Relaxed crystal structures

TlErS2 (R-3m), relaxed in PBE:
{"group": "R-3m", "cell": {"a": 3.998, "c": 22.593}, "sites": [["Tl", "3a", 0, 0, 0], ["Er", "3b", 0, 0, 0.5], ["S", "6c", 0, 0, 0.2319]]}

Tl2SiS3 (P-1), relaxed in PBE:
{"group": "P-1", "cell": {"a": 8.494, "b": 7.064, "c": 8.461, "alpha": 81.72, "beta": 119.86, "gamma": 118.36}, "sites": [["Si", "2i", -0.0738, 0.8901, 0.1286], ["S", "2i", 0.23, 0.1417, 0.1718], ["S", "2i", -0.0671, 0.6041, 0.2319], ["S", "2i", 0.8025, 0.0102, 0.2278], ["Tl", "2i", 0.3095, 0.7324, 0.102], ["Tl", "2i", 0.213, 0.3719, 0.5187]]}

Tl3TaS4 (Pmn21), relaxed in PBE:
{"group": "Pmn2_1", "cell": {"a": 9.292, "b": 9.314, "c": 6.431}, "sites": [["Ta", "2a", 0, 0.7971, 0], ["Tl", "2a", 0, 0.1129, 0.3842], ["Tl", "4b", 0.209, 0.3335, -0.1251], ["S", "2a", 0, 0.7904, 0.3575], ["S", "2a", 0, 0.0349, 0.914], ["S", "4b", 0.2082, 0.6825, 0.9023]]}

Tl4SiS4 (F-43m), relaxed in PBE:
{"group": "F-43m", "cell": {"a": 10.957}, "sites": [["Si", "4a", 0, 0, 0], ["S", "16e", 0.1138, 0.1138, 0.1138], ["Tl", "16e", 0.3867, 0.3867, 0.3867]]}
